Relaxed crystal structures

AgZn3GaS5 (C2221), relaxed in r2SCAN+rVV10:
{"group": "C222_1", "cell": {"a": 26.59, "b": 5.497, "c": 5.488}, "sites": [["Ag", "4a", 0.3484, 0, 0], ["Ga", "4a", 0.1486, 0, 0], ["Zn", "4a", 0.5502, 0, 0], ["Zn", "4a", 0.7502, 0, 0], ["Zn", "4a", 0.9522, 0, 0], ["S", "4b", 0, 0.2581, 0.25], ["S", "8c", 0.0977, 0.2342, 0.762], ["S", "8c", 0.2017, 0.2302, 0.2293]]}

Ag2CdSiTe3Se (P1), relaxed in r2SCAN+rVV10:
{"group": "P1", "cell": {"a": 6.297, "b": 6.262, "c": 7.487, "alpha": 64.66, "beta": 65, "gamma": 90.21}, "sites": [["Ag", "1a", 0, 0, 0], ["Ag", "1a", 0.8078, 0.2634, 0.4791], ["Cd", "1a", 0.2644, 0.7944, 0.4858], ["Si", "1a", 0.497, 0.4993, 0.0025], ["Se", "1a", 0.1754, 0.174, 0.2089], ["Te", "1a", 0.6112, 0.6019, 0.2475], ["Te", "1a", 0.4099, 0.8774, 0.7601], ["Te", "1a", 0.8629, 0.4018, 0.7614]]}

AgMg2GaTe4 (I-4), relaxed in r2SCAN+rVV10:
{"group": "I-4", "cell": {"a": 6.327, "c": 12.704}, "sites": [["Ag", "2a", 0, 0, 0], ["Mg", "2b", 0, 0, 0.5], ["Ga", "2c", 0, 0.5, 0.25], ["Mg", "2d", 0, 0.5, 0.75], ["Te", "8g", 0.2384, 0.2616, 0.1285]]}
